Relaxed structures from a DFT study of an O vacancy near the interface of amorphous HfO2 on monolayer WSe2

They can include metastable forms and reference structures, such as a clean host or a free molecule. Learned potentials proposed many of the starting structures, and made any amorphous part.

A reaction's end (H9Hf50O103Se32W16, charge +1), relaxed in r2SCAN+rVV10:
210
Lattice="13.1978 0 0 0 11.4296 0 0 0 20.1295" pbc="T T T"
Se 6.959 3.506 1.533
Se 8.628 6.396 1.53
Se 1.995 0.64 1.616
Se 5.298 0.676 1.603
Se 8.641 0.654 1.552
Se 11.932 0.656 1.59
Se 0.361 3.507 1.577
Se 3.628 3.48 1.596
Se 10.302 3.503 1.551
Se 1.997 6.382 1.595
Se 5.271 6.376 1.553
Se 11.936 6.367 1.571
Se 0.366 9.231 1.591
Se 10.294 9.244 1.57
Se 3.627 9.274 1.609
Se 6.989 9.261 1.562
W 5.315 2.589 3.243
W 8.634 2.568 3.2
W 0.35 5.412 3.249
W 3.638 5.407 3.229
W 6.969 5.427 3.178
W 10.275 5.416 3.206
W 5.309 8.306 3.203
W 8.631 8.295 3.215
W 11.918 8.268 3.247
W 10.276 11.141 3.247
W 6.989 11.158 3.232
W 1.988 2.547 3.268
W 11.914 2.56 3.252
W 2.01 8.286 3.267
W 0.358 11.124 3.283
W 3.656 11.147 3.288
Se 7.006 3.541 4.85
Se 5.316 6.381 4.824
Se 8.611 6.37 4.848
Se 5.355 0.696 4.93
Se 8.627 0.683 4.899
Se 11.904 0.663 4.934
Se 0.342 3.522 4.929
Se 3.635 3.515 4.901
Se 10.252 3.528 4.891
Se 1.994 6.365 4.901
Se 11.894 6.361 4.913
Se 0.354 9.212 4.94
Se 3.682 9.221 4.926
Se 6.97 9.235 4.878
Se 10.264 9.228 4.91
Se 2.002 0.651 4.955
H 5.837 6.678 7.033
H 2.864 5.764 7.095
O 5.344 3.467 7.209
H 8.488 7.054 7.293
H 0.373 0.375 7.514
O 3.537 6.106 7.701
O 0.138 10.883 7.713
O 0.966 2.113 7.759
O 10.997 2.469 7.891
O 6.148 6.317 7.879
Hf 5.821 1.743 7.974
O 8.406 7.733 7.979
O 3.993 0.968 8.221
O 2.839 9.406 8.183
H 7.907 1.334 8.357
O 13.111 5.065 8.49
O 1.056 7.691 8.542
Hf 12.723 3.189 8.606
Hf 4.988 4.735 8.714
O 11.952 8.662 8.908
O 6.068 11.212 8.881
O 10.697 6.403 9.012
Hf 2.384 1.904 9.1
Hf 3 7.541 9.109
Hf 0.672 9.676 9.106
O 3.193 3.802 9.163
Hf 10.026 8.264 9.283
O 5.05 8.575 9.311
Hf 4.099 10.481 9.27
Hf 10.065 2.044 9.517
Hf 6.847 7.477 9.464
O 5.853 2.869 9.604
O 8.81 3.742 9.571
Hf 12.748 6.717 9.554
O 9.873 11.275 9.747
O 8.129 9.212 9.833
O 2.118 11.404 9.786
Hf 7.796 11.214 9.892
O 0.852 2.936 10.232
O 6.513 5.439 10.165
O 4.135 6.104 10.184
O 11.839 1.314 10.334
O 11.314 3.62 10.364
Hf 9.922 5.199 10.577
O 1.673 6.253 10.597
O 2.278 9.043 10.615
O 8.789 7.029 10.694
O 8.345 1.502 10.933
O 13.093 10.56 10.936
Hf 7.288 3.37 10.969
Hf 2.358 4.375 11.008
O 3.192 2.095 11.116
O 13.136 8.015 11.197
O 10.493 8.978 11.198
O 4.293 10.77 11.335
O 11.571 6.072 11.382
Hf 11.205 11.064 11.39
O 6.401 7.844 11.559
O 7.072 10.516 11.661
Hf 12.682 2.635 11.85
Hf 1.746 10.997 11.831
Hf 5.24 6.073 11.897
O 8.847 4.351 12.085
Hf 1.732 7.743 12.134
Hf 8.457 8.732 12.062
O 6.31 1.908 12.257
Hf 4.406 1.298 12.429
O 0.89 4.237 12.393
O 3.761 4.702 12.375
O 3.834 7.81 12.443
O 6.327 4.442 12.507
Hf 5.272 9.363 12.598
O 0.787 1.234 12.666
Hf 11.706 7.646 12.662
O 11.264 1.223 12.757
O 9.362 10.667 12.867
Hf 7.638 0.515 13.144
O 1.384 9.501 13.161
O 2.979 0.161 13.367
O 11.804 3.702 13.361
O 9.74 8.027 13.479
O 0.444 7.107 13.61
O 11.899 9.55 13.629
O 5.614 11.296 13.61
O 8.57 2.242 13.739
O 7.142 8.933 13.684
Hf 7.847 4.217 13.911
O 3.703 2.486 13.979
O 7.976 6.217 14.086
O 5.226 6.307 14.058
Hf 0.056 5.053 14.155
O 11.451 6.187 14.153
Hf 10.537 2.405 14.26
Hf 4.278 4.366 14.438
Hf 1.897 1.526 14.483
O 2.663 5.602 14.586
O 4.789 9.001 14.617
O 0.708 3.124 14.845
Hf 10.225 10.048 14.791
Hf 0.339 9.408 15.046
O 6.242 3.866 15.061
O 9.601 4.245 15.122
Hf 6.638 7.535 15.086
O 7.705 11.342 15.102
Hf 9.752 6.482 15.151
O 10.206 0.663 15.303
Hf 3.486 7.291 15.27
O 1.231 11.235 15.447
Hf 5.619 10.73 15.56
O 2.045 8.592 15.785
O 10.171 8.346 15.917
O 11.935 10.325 15.999
O 11.51 2.595 16.105
O 13.16 5.186 16.168
O 7.955 6.842 16.432
O 5.191 7.102 16.405
O 2.304 2.072 16.484
O 4.226 3.987 16.526
O 6.073 1.125 16.632
O 6.675 9.344 16.582
O 12.87 8.022 16.841
O 4.011 11.062 16.81
Hf 8.314 0.77 16.936
O 8.136 2.851 16.858
Hf 0.248 3.213 16.91
Hf 11.405 0.573 17.141
Hf 6.203 3.392 17.064
O 10.211 5.824 17.078
O 2.946 6.584 17.084
O 9.621 10.589 17.135
Hf 10.097 3.717 17.265
Hf 1.952 0.142 17.421
O 0.091 1.184 17.601
Hf 1.676 8.008 17.845
Hf 10.815 8.891 17.785
Hf 12.372 6.114 17.919
O 9.968 1.675 17.995
O 6.454 5.136 18.033
Hf 3.222 3.115 18.093
O 11.902 4.089 18.174
Hf 4.739 6.478 18.233
Hf 8.171 6.429 18.32
O 1.387 9.95 18.33
Hf 5.09 0.499 18.421
O 1.426 3.766 18.377
O 7.322 0.047 18.535
Hf 7.087 9.425 18.545
O 8.872 8.367 18.585
O 5.24 2.577 18.651
O 11.74 10.534 18.692
O 3.125 1.125 18.794
O 9.007 4.569 18.921
O 0.8 6.614 18.891
O 11.258 7.394 18.938
O 6.464 7.491 18.903
O 3.605 8.086 18.927
H 12.68 10.415 18.928
O 3.634 4.97 19.143
H 2.713 5.286 19.246
H 4.106 8.917 19.154
O 5.266 10.086 19.154
H 8.486 3.985 19.488

A reaction's end (H9Hf50O103Se32W16, charge +1), relaxed in r2SCAN+rVV10:
210
Lattice="13.1978 0 0 0 11.4296 0 0 0 20.1295" pbc="T T T"
Se 8.656 0.664 1.538
Se 6.975 3.51 1.527
Se 10.317 3.509 1.547
Se 5.284 6.382 1.546
Se 8.644 6.404 1.52
Se 2.01 0.651 1.611
Se 5.315 0.685 1.595
Se 11.949 0.666 1.582
Se 0.379 3.514 1.574
Se 3.645 3.486 1.595
Se 2.014 6.387 1.592
Se 11.953 6.373 1.566
Se 0.382 9.239 1.584
Se 3.641 9.28 1.602
Se 7.004 9.271 1.554
Se 10.31 9.252 1.56
W 5.334 2.595 3.24
W 8.648 2.569 3.196
W 11.931 2.567 3.247
W 0.365 5.417 3.246
W 3.656 5.412 3.227
W 6.986 5.433 3.167
W 10.289 5.425 3.199
W 5.323 8.313 3.195
W 8.647 8.302 3.205
W 11.934 8.275 3.238
W 7.01 11.17 3.225
W 10.287 11.152 3.233
W 2.005 2.555 3.268
W 2.026 8.294 3.261
W 0.373 11.132 3.275
W 3.672 11.153 3.278
Se 7.024 3.55 4.845
Se 5.336 6.39 4.818
Se 8.626 6.38 4.84
Se 2.019 0.656 4.949
Se 5.369 0.699 4.924
Se 8.645 0.69 4.899
Se 11.916 0.669 4.925
Se 0.357 3.529 4.926
Se 3.657 3.521 4.903
Se 10.266 3.536 4.885
Se 2.009 6.373 4.894
Se 11.908 6.37 4.907
Se 0.369 9.22 4.932
Se 3.699 9.23 4.919
Se 6.987 9.245 4.869
Se 10.279 9.239 4.9
H 2.894 5.815 7.029
H 5.876 6.657 7.02
O 5.427 3.487 7.227
H 8.485 7.086 7.27
H 0.351 0.388 7.496
O 3.534 6.117 7.691
O 0.117 10.898 7.708
O 0.945 2.118 7.755
O 10.987 2.471 7.885
O 6.162 6.31 7.881
Hf 5.83 1.735 8.016
O 8.407 7.733 7.987
O 3.961 0.933 8.216
O 2.813 9.408 8.178
H 8.509 3.931 8.484
O 13.081 5.065 8.505
O 1.039 7.698 8.524
Hf 12.706 3.188 8.61
Hf 4.962 4.738 8.7
O 11.941 8.666 8.914
O 6.026 11.204 8.946
O 10.69 6.404 9.039
Hf 2.375 1.897 9.082
O 3.157 3.804 9.144
Hf 2.989 7.546 9.096
Hf 0.668 9.691 9.091
Hf 10.015 8.28 9.295
O 5.028 8.563 9.297
Hf 4.074 10.486 9.272
O 8.764 3.807 9.409
Hf 10.072 1.923 9.482
Hf 12.76 6.735 9.549
Hf 6.829 7.493 9.461
O 5.756 2.893 9.639
O 8.113 9.212 9.834
O 9.889 11.219 9.788
O 2.087 11.4 9.787
Hf 7.797 11.241 9.87
O 0.826 2.932 10.232
O 6.49 5.436 10.168
O 4.105 6.109 10.18
O 11.842 1.283 10.326
O 11.242 3.594 10.373
Hf 9.976 5.247 10.635
O 1.641 6.25 10.584
O 2.262 9.032 10.611
O 8.79 7.032 10.717
O 8.382 1.534 10.946
O 13.091 10.539 10.941
Hf 7.197 3.316 10.987
Hf 2.334 4.372 10.995
O 3.17 2.086 11.109
O 13.117 8.004 11.211
O 10.492 8.962 11.219
O 4.252 10.761 11.348
O 11.574 6.061 11.428
Hf 11.214 11.036 11.427
O 6.384 7.845 11.555
O 7.056 10.518 11.674
Hf 12.662 2.626 11.844
Hf 1.737 10.991 11.83
Hf 5.218 6.074 11.881
O 8.793 4.286 11.98
Hf 1.724 7.736 12.133
Hf 8.441 8.744 12.063
O 6.294 1.877 12.232
Hf 4.379 1.284 12.424
O 0.867 4.237 12.387
O 3.735 4.708 12.362
O 3.822 7.805 12.442
O 6.278 4.402 12.509
Hf 5.263 9.366 12.599
O 0.772 1.23 12.662
Hf 11.7 7.672 12.691
O 11.256 1.22 12.759
O 9.354 10.662 12.878
Hf 7.637 0.495 13.149
O 1.378 9.494 13.162
O 2.962 0.16 13.374
O 11.779 3.703 13.352
O 9.729 8.044 13.5
O 0.437 7.112 13.623
O 11.89 9.572 13.623
O 5.601 11.3 13.62
O 8.554 2.238 13.738
O 7.131 8.93 13.685
Hf 7.842 4.213 13.885
O 3.693 2.487 13.967
O 7.977 6.209 14.05
O 5.226 6.303 14.042
Hf 0.035 5.049 14.149
O 11.439 6.19 14.153
Hf 10.523 2.399 14.262
Hf 4.286 4.364 14.42
Hf 1.883 1.53 14.48
O 2.67 5.591 14.586
O 4.781 8.994 14.617
O 0.687 3.122 14.838
Hf 10.203 10.043 14.812
Hf 0.34 9.409 15.05
O 6.261 3.872 15.053
O 9.585 4.244 15.101
Hf 6.629 7.524 15.075
O 7.709 11.321 15.103
Hf 9.738 6.477 15.152
O 10.198 0.662 15.305
Hf 3.478 7.284 15.269
O 1.223 11.236 15.446
Hf 5.613 10.719 15.566
O 2.043 8.592 15.788
O 10.179 8.331 15.928
O 11.929 10.319 15.999
O 11.5 2.595 16.102
O 13.148 5.185 16.161
O 7.947 6.827 16.414
O 5.186 7.085 16.395
O 2.297 2.074 16.474
O 4.234 3.975 16.507
O 6.076 1.117 16.629
O 6.669 9.33 16.582
O 12.87 8.021 16.848
O 4.008 11.062 16.81
Hf 8.312 0.763 16.937
O 8.139 2.842 16.856
Hf 0.242 3.212 16.906
Hf 11.405 0.569 17.14
Hf 6.208 3.391 17.058
O 10.195 5.81 17.075
O 2.941 6.581 17.084
O 9.619 10.576 17.121
Hf 10.092 3.709 17.27
Hf 1.952 0.142 17.419
O 0.088 1.185 17.598
Hf 1.675 8.008 17.848
Hf 10.817 8.884 17.791
Hf 12.374 6.108 17.92
O 9.966 1.663 17.998
O 6.455 5.133 18.024
Hf 3.224 3.117 18.079
O 11.9 4.083 18.174
Hf 4.739 6.477 18.23
Hf 8.173 6.421 18.311
O 1.386 9.952 18.326
Hf 5.092 0.5 18.423
O 1.428 3.774 18.361
O 7.323 0.04 18.534
Hf 7.084 9.418 18.547
O 5.241 2.578 18.641
O 8.87 8.36 18.573
O 11.735 10.534 18.693
O 3.125 1.131 18.785
O 9.002 4.561 18.922
O 0.799 6.612 18.891
O 11.249 7.378 18.934
O 6.465 7.485 18.895
O 3.607 8.087 18.918
H 12.672 10.421 18.94
O 3.639 4.965 19.134
H 4.108 8.918 19.149
O 5.262 10.083 19.146
H 2.719 5.28 19.248
H 8.486 3.984 19.502

A reaction's end (H9Hf50O103Se32W16, charge +1), relaxed in HSE06+D3(BJ):
210
Lattice="13.1978 0 0 0 11.4296 0 0 0 20.1295" pbc="T T T"
Se 6.969 3.527 1.549
Se 8.638 6.413 1.548
Se 2.009 0.661 1.622
Se 5.307 0.696 1.616
Se 8.651 0.675 1.562
Se 11.942 0.675 1.595
Se 0.374 3.527 1.585
Se 3.642 3.505 1.607
Se 10.312 3.523 1.562
Se 2.01 6.401 1.605
Se 5.282 6.394 1.572
Se 11.946 6.388 1.58
Se 0.38 9.25 1.601
Se 3.638 9.291 1.62
Se 6.999 9.278 1.577
Se 10.303 9.263 1.58
W 5.326 2.61 3.24
W 8.643 2.587 3.198
W 11.926 2.579 3.244
W 0.363 5.432 3.244
W 3.65 5.427 3.231
W 6.98 5.445 3.182
W 10.286 5.436 3.204
W 5.319 8.325 3.204
W 8.641 8.312 3.213
W 11.929 8.287 3.241
W 7 11.177 3.228
W 10.286 11.161 3.24
W 2.002 2.568 3.26
W 2.023 8.304 3.264
W 0.37 11.145 3.273
W 3.666 11.165 3.283
Se 7.016 3.558 4.839
Se 5.328 6.403 4.814
Se 8.625 6.389 4.835
Se 2.011 0.674 4.932
Se 5.364 0.715 4.906
Se 8.639 0.703 4.881
Se 11.916 0.683 4.91
Se 0.356 3.54 4.906
Se 3.646 3.534 4.884
Se 10.266 3.547 4.872
Se 2.005 6.383 4.886
Se 11.907 6.382 4.893
Se 0.365 9.234 4.918
Se 3.692 9.242 4.909
Se 10.277 9.249 4.889
Se 6.982 9.257 4.861
H 5.882 6.601 7.017
H 2.881 5.782 7.081
O 5.327 3.482 7.214
H 8.435 7.066 7.304
H 0.364 0.358 7.521
O 3.536 6.11 7.706
O 0.126 10.873 7.721
O 0.968 2.131 7.763
O 10.99 2.459 7.885
O 6.174 6.273 7.878
Hf 5.812 1.757 7.958
O 8.355 7.743 7.985
O 3.978 0.988 8.217
O 2.796 9.429 8.203
H 7.909 1.335 8.343
O 13.079 5.061 8.496
Hf 12.705 3.187 8.601
O 1.044 7.675 8.571
Hf 4.984 4.734 8.735
O 11.917 8.637 8.9
O 6.057 11.251 8.873
O 10.649 6.396 8.985
Hf 2.379 1.922 9.103
Hf 3.013 7.562 9.091
Hf 0.656 9.657 9.106
O 3.178 3.846 9.211
O 5.06 8.656 9.235
Hf 9.976 8.253 9.282
Hf 4.088 10.511 9.261
Hf 10.031 2.036 9.494
Hf 12.692 6.72 9.527
Hf 6.775 7.48 9.466
O 5.841 2.858 9.594
O 8.785 3.719 9.567
O 9.838 11.26 9.733
O 2.112 0.001 9.817
O 8.094 9.204 9.837
Hf 7.773 11.21 9.892
O 4.333 6.305 10.108
O 0.812 2.903 10.234
O 6.534 5.374 10.202
O 11.783 1.296 10.347
O 11.282 3.605 10.352
Hf 9.885 5.191 10.55
O 1.819 6.229 10.616
O 2.261 9.053 10.632
O 8.778 7.033 10.691
O 8.329 1.492 10.924
O 13.053 10.536 10.93
Hf 7.26 3.365 10.979
O 3.183 2.144 11.125
Hf 2.308 4.302 11.067
O 13.147 7.958 11.177
O 10.477 8.975 11.195
O 11.53 6.074 11.346
O 4.33 10.774 11.318
Hf 11.162 11.053 11.381
O 6.393 7.858 11.553
O 7.084 10.511 11.677
Hf 12.631 2.593 11.848
Hf 1.689 10.96 11.838
Hf 5.259 6.08 11.905
O 8.805 4.363 12.066
Hf 1.749 7.707 12.122
Hf 8.453 8.73 12.065
O 6.295 1.884 12.252
O 3.763 4.749 12.333
Hf 4.392 1.274 12.406
O 0.833 4.192 12.407
O 3.838 7.823 12.474
O 6.288 4.412 12.556
Hf 5.276 9.366 12.616
O 0.758 1.213 12.665
Hf 11.71 7.62 12.651
O 11.254 1.187 12.777
O 9.363 10.657 12.879
Hf 7.626 0.51 13.151
O 1.363 9.461 13.172
O 2.951 0.159 13.329
O 11.748 3.671 13.344
O 0.447 7.001 13.545
O 9.746 8.04 13.492
O 5.596 11.292 13.619
O 8.567 2.24 13.723
O 7.141 8.926 13.681
O 11.921 9.493 13.653
O 3.693 2.487 13.946
Hf 7.863 4.223 13.911
Hf 13.181 5.011 14.145
O 7.99 6.218 14.106
O 11.424 6.174 14.132
O 5.264 6.324 14.058
Hf 10.517 2.372 14.279
Hf 4.346 4.347 14.407
Hf 1.889 1.532 14.466
O 2.761 5.57 14.61
O 4.812 9 14.64
O 0.664 3.092 14.843
Hf 10.26 10.018 14.782
O 6.287 3.863 15.087
O 9.595 4.228 15.131
Hf 6.649 7.546 15.101
Hf 0.359 9.414 15.065
O 7.674 11.362 15.11
Hf 9.749 6.48 15.171
O 10.184 0.636 15.32
Hf 3.519 7.274 15.273
O 1.256 11.234 15.442
Hf 5.623 10.737 15.577
O 2.051 8.559 15.772
O 10.195 8.338 15.933
O 11.946 10.338 15.987
O 11.49 2.575 16.118
O 13.137 5.168 16.152
O 7.971 6.865 16.445
O 5.213 7.09 16.417
O 2.3 2.068 16.465
O 4.261 3.946 16.502
O 6.676 9.359 16.605
O 6.084 1.122 16.665
O 12.891 8.014 16.839
O 4.024 11.074 16.826
O 8.147 2.83 16.887
Hf 0.237 3.202 16.911
Hf 8.315 0.755 16.954
Hf 6.219 3.389 17.084
O 10.2 5.803 17.083
O 2.973 6.595 17.097
Hf 11.4 0.556 17.154
O 9.628 10.581 17.166
Hf 10.095 3.701 17.288
Hf 1.959 0.154 17.417
O 0.09 1.179 17.593
Hf 1.685 8.004 17.839
Hf 10.789 8.885 17.812
Hf 12.381 6.116 17.908
O 9.972 1.659 18.012
O 6.463 5.142 18.038
Hf 3.232 3.117 18.067
O 11.908 4.087 18.172
Hf 4.747 6.486 18.247
O 1.438 3.765 18.35
Hf 8.17 6.428 18.329
O 1.39 9.95 18.298
Hf 5.096 0.503 18.439
O 7.326 0.037 18.558
O 8.865 8.367 18.614
Hf 7.076 9.424 18.571
O 5.239 2.579 18.659
O 11.77 10.51 18.688
O 3.128 1.139 18.784
O 9.004 4.572 18.94
O 0.801 6.616 18.88
O 11.252 7.373 18.929
O 6.47 7.486 18.925
O 3.608 8.087 18.945
H 12.716 10.377 18.87
O 3.645 4.961 19.134
H 2.727 5.271 19.234
H 4.104 8.915 19.17
O 5.266 10.091 19.175
H 8.496 4.001 19.523

A reaction's end (H9Hf50O103Se32W16, charge +1), relaxed in HSE06+D3(BJ):
210
Lattice="13.1978 0 0 0 11.4296 0 0 0 20.1295" pbc="T T T"
Se 8.677 0.688 1.548
Se 6.998 3.535 1.542
Se 8.666 6.424 1.537
Se 2.037 0.676 1.617
Se 5.336 0.708 1.606
Se 11.972 0.689 1.586
Se 0.405 3.538 1.581
Se 3.672 3.514 1.606
Se 10.339 3.534 1.556
Se 2.039 6.41 1.601
Se 5.308 6.404 1.564
Se 11.975 6.397 1.573
Se 0.409 9.262 1.593
Se 3.665 9.301 1.611
Se 7.025 9.291 1.567
Se 10.331 9.274 1.569
W 5.356 2.619 3.236
W 8.67 2.594 3.192
W 11.955 2.59 3.237
W 0.39 5.442 3.238
W 3.68 5.436 3.227
W 10.313 5.449 3.195
W 7.009 5.456 3.17
W 5.346 8.336 3.194
W 8.669 8.323 3.201
W 11.957 8.299 3.231
W 7.031 11.191 3.219
W 10.311 11.175 3.225
W 2.032 2.58 3.259
W 2.051 8.316 3.256
W 0.398 11.156 3.264
W 3.695 11.175 3.272
Se 7.046 3.571 4.833
Se 5.36 6.415 4.807
Se 8.651 6.402 4.825
Se 2.041 0.682 4.925
Se 5.39 0.72 4.898
Se 8.668 0.712 4.877
Se 11.941 0.692 4.899
Se 3.681 3.543 4.884
Se 0.383 3.551 4.902
Se 10.292 3.558 4.864
Se 2.032 6.395 4.876
Se 11.933 6.394 4.885
Se 0.392 9.245 4.908
Se 3.721 9.254 4.901
Se 7.011 9.269 4.851
Se 10.303 9.263 4.877
H 2.903 5.824 7.015
H 5.896 6.61 7.018
O 5.426 3.495 7.237
H 8.459 7.091 7.278
H 0.342 0.371 7.504
O 3.528 6.114 7.688
O 0.11 10.886 7.713
O 0.943 2.125 7.761
O 10.979 2.458 7.878
O 6.168 6.288 7.888
Hf 5.833 1.744 8.016
O 8.382 7.734 7.992
O 3.954 0.947 8.226
O 2.787 9.421 8.189
H 8.459 3.926 8.496
O 13.055 5.056 8.508
O 1.03 7.686 8.543
Hf 12.69 3.182 8.605
Hf 4.949 4.737 8.717
O 11.92 8.641 8.912
O 6.017 11.22 8.934
O 10.663 6.393 9.032
Hf 2.368 1.902 9.088
Hf 2.994 7.558 9.078
Hf 0.655 9.675 9.092
O 3.139 3.826 9.178
O 5.031 8.608 9.248
Hf 9.987 8.263 9.3
Hf 4.067 10.5 9.267
O 8.742 3.796 9.406
Hf 10.034 1.92 9.457
Hf 12.735 6.727 9.542
Hf 6.788 7.499 9.461
O 5.74 2.889 9.642
O 8.094 9.205 9.837
O 9.859 11.216 9.775
O 2.081 11.41 9.811
Hf 7.777 11.241 9.869
O 4.204 6.227 10.137
O 0.791 2.904 10.234
O 6.492 5.399 10.191
O 11.79 1.272 10.334
O 11.212 3.581 10.361
Hf 9.953 5.238 10.623
O 1.696 6.22 10.598
O 2.248 9.028 10.62
O 8.787 7.035 10.72
O 13.058 10.527 10.936
O 8.366 1.525 10.956
Hf 7.172 3.311 10.999
Hf 2.293 4.314 11.037
O 3.156 2.118 11.118
O 13.119 7.972 11.202
O 10.48 8.963 11.22
O 4.277 10.759 11.337
O 11.549 6.058 11.41
Hf 11.177 11.036 11.415
O 6.372 7.853 11.545
O 7.066 10.514 11.685
Hf 12.621 2.589 11.844
Hf 1.69 10.958 11.837
Hf 5.222 6.079 11.885
O 8.762 4.293 11.973
Hf 1.73 7.705 12.122
Hf 8.441 8.745 12.067
O 6.276 1.863 12.236
O 3.729 4.739 12.337
Hf 4.363 1.263 12.409
O 0.828 4.185 12.403
O 6.251 4.385 12.541
O 3.821 7.811 12.467
Hf 5.264 9.364 12.612
O 0.746 1.206 12.663
Hf 11.704 7.652 12.687
O 11.247 1.192 12.776
O 9.354 10.653 12.891
Hf 7.625 0.493 13.151
O 1.359 9.456 13.171
O 2.936 0.157 13.346
O 11.732 3.676 13.335
O 9.732 8.053 13.512
O 0.44 7.016 13.568
O 5.585 11.293 13.624
O 8.55 2.237 13.731
O 7.128 8.92 13.678
O 11.909 9.52 13.657
O 3.68 2.483 13.944
Hf 7.851 4.216 13.886
O 5.252 6.312 14.042
Hf 13.172 5.011 14.138
O 7.986 6.207 14.07
O 11.415 6.179 14.142
Hf 10.505 2.375 14.277
Hf 4.333 4.345 14.398
Hf 1.873 1.533 14.466
O 2.748 5.564 14.613
O 4.801 8.99 14.633
O 0.645 3.091 14.84
Hf 10.232 10.017 14.81
O 6.29 3.867 15.071
O 9.579 4.231 15.107
Hf 6.635 7.532 15.084
Hf 0.355 9.414 15.072
O 7.679 11.339 15.106
Hf 9.733 6.474 15.169
O 10.183 0.641 15.318
Hf 3.505 7.269 15.271
O 1.243 11.234 15.446
Hf 5.614 10.726 15.576
O 2.049 8.565 15.778
O 10.203 8.321 15.943
O 11.938 10.329 15.998
O 11.478 2.58 16.117
O 13.126 5.167 16.148
O 7.959 6.857 16.423
O 5.203 7.076 16.404
O 2.29 2.07 16.461
O 4.261 3.939 16.49
O 6.665 9.346 16.601
O 6.085 1.114 16.654
O 12.893 8.015 16.845
O 4.018 11.073 16.824
Hf 8.31 0.751 16.946
O 8.146 2.825 16.876
Hf 0.23 3.204 16.909
Hf 6.219 3.389 17.071
O 10.172 5.79 17.084
O 2.965 6.593 17.097
O 9.622 10.568 17.135
Hf 11.398 0.557 17.151
Hf 10.087 3.695 17.295
Hf 1.957 0.154 17.417
O 0.084 1.181 17.592
Hf 1.684 8.007 17.845
Hf 10.791 8.881 17.814
Hf 12.383 6.113 17.909
O 9.964 1.648 18.011
O 6.463 5.14 18.022
Hf 3.23 3.118 18.059
O 11.901 4.086 18.172
Hf 4.746 6.485 18.241
O 1.437 3.773 18.339
Hf 8.174 6.42 18.315
O 1.388 9.953 18.3
Hf 5.098 0.503 18.436
O 7.328 0.031 18.549
O 5.24 2.579 18.645
O 8.864 8.361 18.599
Hf 7.073 9.417 18.567
O 11.751 10.518 18.694
O 3.129 1.143 18.777
O 8.993 4.562 18.942
O 0.799 6.615 18.882
O 11.243 7.361 18.922
O 6.471 7.48 18.912
O 3.611 8.088 18.937
H 12.694 10.393 18.893
O 3.65 4.957 19.127
H 2.733 5.268 19.237
H 4.106 8.915 19.166
O 5.264 10.09 19.166
H 8.485 4 19.535
